Relaxed structures from a DFT study of AlBr2Cl adsorbed on Al-terminated γ-TiAl(110)

They can include metastable forms and reference structures, such as a clean host or a free molecule. Learned potentials proposed many of the starting structures, and made any amorphous part.

A slab (Al49Br2ClTi36), relaxed in rev-vdW-DF2 with the first 48 atoms held:
88
Lattice="12.1905 0 0 -4.0635 11.2331 0 0 0 25" pbc="T T F"
Al 0 1.404 6
Al 4.064 1.404 6
Al 8.127 1.404 6
Al 0 4.212 6
Al 4.064 4.212 6
Al 8.127 4.212 6
Al 0 7.021 6
Al 4.064 7.021 6
Al 8.127 7.021 6
Al 0 9.829 6
Al 4.064 9.829 6
Al 8.127 9.829 6
Ti 2.032 0 7.404
Ti 6.095 0 7.404
Ti 10.159 0 7.404
Ti 2.032 2.808 7.404
Ti 6.095 2.808 7.404
Ti 10.159 2.808 7.404
Ti -2.032 5.617 7.404
Ti 2.032 5.617 7.404
Ti 6.095 5.617 7.404
Ti -2.032 8.425 7.404
Ti 2.032 8.425 7.404
Ti 6.095 8.425 7.404
Al 0 1.404 8.808
Al 4.064 1.404 8.808
Al 8.127 1.404 8.808
Al 0 4.212 8.808
Al 4.064 4.212 8.808
Al 8.127 4.212 8.808
Al 0 7.021 8.808
Al 4.064 7.021 8.808
Al 8.127 7.021 8.808
Al 0 9.829 8.808
Al 4.064 9.829 8.808
Al 8.127 9.829 8.808
Ti 2.032 0 10.212
Ti 6.095 0 10.212
Ti 10.159 0 10.212
Ti 2.032 2.808 10.212
Ti 6.095 2.808 10.212
Ti 10.159 2.808 10.212
Ti -2.032 5.617 10.212
Ti 2.032 5.617 10.212
Ti 6.095 5.617 10.212
Ti -2.032 8.425 10.212
Ti 2.032 8.425 10.212
Ti 6.095 8.425 10.212
Al 0 1.414 11.637
Al 4.061 1.404 11.631
Al 8.128 1.401 11.626
Al 4.067 4.21 11.633
Al 8.132 4.217 11.646
Al -0.01 7.012 11.635
Al 4.071 7.028 11.635
Al 8.132 7.011 11.644
Al -0.002 9.823 11.631
Al 4.068 9.828 11.637
Al 8.127 9.834 11.625
Al -0.005 4.219 11.651
Ti 10.164 0.014 13.041
Ti 6.097 2.802 13.046
Ti 2.068 5.618 13.046
Ti 6.083 5.622 13.049
Ti -2.036 8.417 13.027
Ti -2.026 11.23 13.032
Ti 2.018 11.222 13.036
Ti 2.031 2.819 13.058
Ti 10.168 2.825 13.073
Ti 10.128 5.601 13.148
Ti 2.028 8.417 13.05
Ti 6.123 8.428 13.064
Al 8.111 1.373 14.331
Al 0.018 7.023 14.339
Al 8.131 9.853 14.342
Al 0.013 1.408 14.366
Al 4.062 1.401 14.361
Al 4.075 4.21 14.384
Al 4.078 7.029 14.377
Al -0.01 9.819 14.364
Al 4.068 9.826 14.354
Al 0.082 4.214 14.489
Al 8.004 4.169 14.484
Al 8.088 7.054 14.472
Al 10.052 5.459 15.826
Cl 8.488 3.961 16.797
Br 9.033 7.328 17.04
Br -0.206 4.688 17.122

A slab (Al49Br2ClTi36), relaxed in rev-vdW-DF2 with the first 48 atoms held:
88
Lattice="12.1905 0 0 -4.0635 11.2331 0 0 0 25" pbc="T T F"
Al 0 1.404 6
Al 4.064 1.404 6
Al 8.127 1.404 6
Al 0 4.212 6
Al 4.064 4.212 6
Al 8.127 4.212 6
Al 0 7.021 6
Al 4.064 7.021 6
Al 8.127 7.021 6
Al 0 9.829 6
Al 4.064 9.829 6
Al 8.127 9.829 6
Ti 2.032 0 7.404
Ti 6.095 0 7.404
Ti 10.159 0 7.404
Ti 2.032 2.808 7.404
Ti 6.095 2.808 7.404
Ti 10.159 2.808 7.404
Ti -2.032 5.617 7.404
Ti 2.032 5.617 7.404
Ti 6.095 5.617 7.404
Ti -2.032 8.425 7.404
Ti 2.032 8.425 7.404
Ti 6.095 8.425 7.404
Al 0 1.404 8.808
Al 4.064 1.404 8.808
Al 8.127 1.404 8.808
Al 0 4.212 8.808
Al 4.064 4.212 8.808
Al 8.127 4.212 8.808
Al 0 7.021 8.808
Al 4.064 7.021 8.808
Al 8.127 7.021 8.808
Al 0 9.829 8.808
Al 4.064 9.829 8.808
Al 8.127 9.829 8.808
Ti 2.032 0 10.212
Ti 6.095 0 10.212
Ti 10.159 0 10.212
Ti 2.032 2.808 10.212
Ti 6.095 2.808 10.212
Ti 10.159 2.808 10.212
Ti -2.032 5.617 10.212
Ti 2.032 5.617 10.212
Ti 6.095 5.617 10.212
Ti -2.032 8.425 10.212
Ti 2.032 8.425 10.212
Ti 6.095 8.425 10.212
Al 0.002 1.401 11.626
Al 4.063 1.414 11.637
Al 8.125 1.404 11.632
Al 0.006 4.217 11.647
Al 8.131 4.21 11.633
Al 0.005 7.011 11.646
Al 4.054 7.012 11.635
Al 8.134 7.028 11.634
Al 0 9.833 11.626
Al 4.061 9.823 11.631
Al 8.132 9.828 11.637
Al 4.058 4.219 11.651
Ti 2.038 0.013 13.041
Ti 10.162 2.802 13.047
Ti 6.13 5.617 13.045
Ti 10.146 5.621 13.049
Ti 2.028 8.417 13.029
Ti 6.092 8.417 13.049
Ti 2.038 11.229 13.033
Ti 6.082 11.223 13.036
Ti 2.042 2.824 13.072
Ti 6.094 2.818 13.058
Ti 2.003 5.602 13.148
Ti -2.006 8.427 13.064
Al -0.015 1.373 14.331
Al 4.084 7.023 14.339
Al 0.003 9.851 14.342
Al 4.076 1.407 14.366
Al 8.126 1.401 14.361
Al 8.137 4.209 14.384
Al 8.14 7.028 14.376
Al 4.055 9.819 14.364
Al 8.131 9.826 14.354
Al -0.122 4.17 14.487
Al 4.144 4.214 14.489
Al -0.039 7.055 14.471
Al 1.93 5.468 15.826
Cl 0.365 3.965 16.797
Br 0.91 7.338 17.039
Br 3.858 4.693 17.123

A slab (Al49Br2ClTi36), relaxed in rev-vdW-DF2 with the first 48 atoms held:
88
Lattice="12.1905 0 0 -4.0635 11.2331 0 0 0 25" pbc="T T F"
Al 0 1.404 6
Al 4.064 1.404 6
Al 8.127 1.404 6
Al 0 4.212 6
Al 4.064 4.212 6
Al 8.127 4.212 6
Al 0 7.021 6
Al 4.064 7.021 6
Al 8.127 7.021 6
Al 0 9.829 6
Al 4.064 9.829 6
Al 8.127 9.829 6
Ti 2.032 0 7.404
Ti 6.095 0 7.404
Ti 10.159 0 7.404
Ti 2.032 2.808 7.404
Ti 6.095 2.808 7.404
Ti 10.159 2.808 7.404
Ti -2.032 5.617 7.404
Ti 2.032 5.617 7.404
Ti 6.095 5.617 7.404
Ti -2.032 8.425 7.404
Ti 2.032 8.425 7.404
Ti 6.095 8.425 7.404
Al 0 1.404 8.808
Al 4.064 1.404 8.808
Al 8.127 1.404 8.808
Al 0 4.212 8.808
Al 4.064 4.212 8.808
Al 8.127 4.212 8.808
Al 0 7.021 8.808
Al 4.064 7.021 8.808
Al 8.127 7.021 8.808
Al 0 9.829 8.808
Al 4.064 9.829 8.808
Al 8.127 9.829 8.808
Ti 2.032 0 10.212
Ti 6.095 0 10.212
Ti 10.159 0 10.212
Ti 2.032 2.808 10.212
Ti 6.095 2.808 10.212
Ti 10.159 2.808 10.212
Ti -2.032 5.617 10.212
Ti 2.032 5.617 10.212
Ti 6.095 5.617 10.212
Ti -2.032 8.425 10.212
Ti 2.032 8.425 10.212
Ti 6.095 8.425 10.212
Al 0.005 1.395 11.646
Al 4.053 1.395 11.634
Al 8.135 1.414 11.635
Al 0 4.217 11.628
Al 4.06 4.206 11.632
Al 8.132 4.212 11.639
Al 0 7.032 11.638
Al 4.061 7.019 11.63
Al 8.129 7.016 11.625
Al 4.067 9.828 11.63
Al 8.131 9.833 11.643
Al -0.005 9.835 11.651
Ti 6.133 0.003 13.045
Ti 10.145 0.009 13.047
Ti 2.025 2.798 13.031
Ti -2.027 5.633 13.043
Ti 2.039 5.613 13.034
Ti 6.083 5.606 13.037
Ti 6.09 8.417 13.037
Ti 6.09 2.8 13.052
Ti 10.19 2.812 13.07
Ti -2.021 8.441 13.073
Ti 2.038 8.435 13.056
Ti -2.064 11.213 13.145
Al 4.08 1.402 14.339
Al 0.004 4.239 14.346
Al 8.11 6.994 14.332
Al 8.141 1.414 14.378
Al 4.054 4.201 14.366
Al 8.131 4.211 14.356
Al 0.014 7.029 14.369
Al 4.064 7.018 14.362
Al 4.078 9.828 14.383
Al -0.036 1.438 14.488
Al 0.086 9.833 14.478
Al 7.994 9.789 14.471
Al -2.144 11.065 15.818
Cl 0.866 1.573 16.861
Br 8.419 9.434 16.956
Br -0.197 10.411 17.134

A slab (Al49Br2ClTi36), relaxed in rev-vdW-DF2 with the first 48 atoms held:
88
Lattice="12.1905 0 0 -4.0635 11.2331 0 0 0 25" pbc="T T F"
Al 0 1.404 6
Al 4.064 1.404 6
Al 8.127 1.404 6
Al 0 4.212 6
Al 4.064 4.212 6
Al 8.127 4.212 6
Al 0 7.021 6
Al 4.064 7.021 6
Al 8.127 7.021 6
Al 0 9.829 6
Al 4.064 9.829 6
Al 8.127 9.829 6
Ti 2.032 0 7.404
Ti 6.095 0 7.404
Ti 10.159 0 7.404
Ti 2.032 2.808 7.404
Ti 6.095 2.808 7.404
Ti 10.159 2.808 7.404
Ti -2.032 5.617 7.404
Ti 2.032 5.617 7.404
Ti 6.095 5.617 7.404
Ti -2.032 8.425 7.404
Ti 2.032 8.425 7.404
Ti 6.095 8.425 7.404
Al 0 1.404 8.808
Al 4.064 1.404 8.808
Al 8.127 1.404 8.808
Al 0 4.212 8.808
Al 4.064 4.212 8.808
Al 8.127 4.212 8.808
Al 0 7.021 8.808
Al 4.064 7.021 8.808
Al 8.127 7.021 8.808
Al 0 9.829 8.808
Al 4.064 9.829 8.808
Al 8.127 9.829 8.808
Ti 2.032 0 10.212
Ti 6.095 0 10.212
Ti 10.159 0 10.212
Ti 2.032 2.808 10.212
Ti 6.095 2.808 10.212
Ti 10.159 2.808 10.212
Ti -2.032 5.617 10.212
Ti 2.032 5.617 10.212
Ti 6.095 5.617 10.212
Ti -2.032 8.425 10.212
Ti 2.032 8.425 10.212
Ti 6.095 8.425 10.212
Al 0.004 1.403 11.63
Al 4.068 1.407 11.642
Al 8.122 1.41 11.65
Al 0.008 4.222 11.635
Al 4.068 4.203 11.646
Al 8.116 4.204 11.635
Al 0.005 7.02 11.639
Al 4.064 7.026 11.628
Al 8.124 7.013 11.632
Al 0.001 9.824 11.625
Al 4.064 9.839 11.638
Al 8.125 9.826 11.629
Ti 2.021 2.817 13.047
Ti 10.196 2.811 13.045
Ti 6.087 5.606 13.033
Ti -2.045 8.413 13.038
Ti 2.036 8.442 13.043
Ti 6.102 8.421 13.034
Ti -2.038 11.225 13.037
Ti 6.107 0.016 13.074
Ti 10.165 0.01 13.055
Ti 6.061 2.787 13.146
Ti 2.064 5.62 13.07
Ti 10.154 5.607 13.053
Al 8.144 4.21 14.342
Al 4.066 7.048 14.346
Al -0.018 9.803 14.332
Al 0.014 1.403 14.381
Al 0.015 4.222 14.378
Al 0.005 7.019 14.356
Al 8.117 7.008 14.366
Al 4.078 9.837 14.368
Al 8.128 9.825 14.361
Al 3.928 1.365 14.469
Al 8.214 1.406 14.474
Al 4.025 4.244 14.494
Al 5.983 2.631 15.819
Cl 4.923 4.385 16.85
Br 4.352 1.013 16.959
Br 7.93 1.994 17.139

A slab (Al49Br2ClTi36), relaxed in rev-vdW-DF2 with the first 48 atoms held:
88
Lattice="12.1905 0 0 -4.0635 11.2331 0 0 0 25" pbc="T T F"
Al 0 1.404 6
Al 4.064 1.404 6
Al 8.127 1.404 6
Al 0 4.212 6
Al 4.064 4.212 6
Al 8.127 4.212 6
Al 0 7.021 6
Al 4.064 7.021 6
Al 8.127 7.021 6
Al 0 9.829 6
Al 4.064 9.829 6
Al 8.127 9.829 6
Ti 2.032 0 7.404
Ti 6.095 0 7.404
Ti 10.159 0 7.404
Ti 2.032 2.808 7.404
Ti 6.095 2.808 7.404
Ti 10.159 2.808 7.404
Ti -2.032 5.617 7.404
Ti 2.032 5.617 7.404
Ti 6.095 5.617 7.404
Ti -2.032 8.425 7.404
Ti 2.032 8.425 7.404
Ti 6.095 8.425 7.404
Al 0 1.404 8.808
Al 4.064 1.404 8.808
Al 8.127 1.404 8.808
Al 0 4.212 8.808
Al 4.064 4.212 8.808
Al 8.127 4.212 8.808
Al 0 7.021 8.808
Al 4.064 7.021 8.808
Al 8.127 7.021 8.808
Al 0 9.829 8.808
Al 4.064 9.829 8.808
Al 8.127 9.829 8.808
Ti 2.032 0 10.212
Ti 6.095 0 10.212
Ti 10.159 0 10.212
Ti 2.032 2.808 10.212
Ti 6.095 2.808 10.212
Ti 10.159 2.808 10.212
Ti -2.032 5.617 10.212
Ti 2.032 5.617 10.212
Ti 6.095 5.617 10.212
Ti -2.032 8.425 10.212
Ti 2.032 8.425 10.212
Ti 6.095 8.425 10.212
Al 0.002 1.4 11.626
Al 4.063 1.414 11.637
Al 8.124 1.403 11.63
Al 0.005 4.217 11.645
Al 8.129 4.21 11.631
Al 0.004 7.011 11.646
Al 4.055 7.011 11.633
Al 8.134 7.03 11.634
Al -0.001 9.833 11.627
Al 4.061 9.824 11.63
Al 8.132 9.829 11.639
Al 4.059 4.219 11.652
Ti 2.038 0.015 13.043
Ti 10.156 2.801 13.04
Ti 6.133 5.618 13.046
Ti 10.143 5.624 13.046
Ti 2.026 8.416 13.024
Ti 6.091 8.418 13.05
Ti 2.037 11.23 13.032
Ti 6.082 11.223 13.038
Ti 2.043 2.825 13.074
Ti 6.095 2.819 13.06
Ti 2.003 5.597 13.145
Ti -2.003 8.428 13.067
Al -0.015 1.377 14.334
Al 4.08 7.024 14.332
Al 0.006 9.85 14.346
Al 4.077 1.407 14.366
Al 8.126 1.401 14.362
Al 8.139 4.21 14.385
Al 8.139 7.03 14.377
Al 4.053 9.819 14.363
Al 8.131 9.828 14.356
Al -0.13 4.175 14.478
Al 4.154 4.215 14.496
Al -0.03 7.051 14.467
Al 1.943 5.426 15.823
Cl 3.779 4.621 16.93
Br 0.28 3.836 16.962
Br 1.035 7.308 17.063
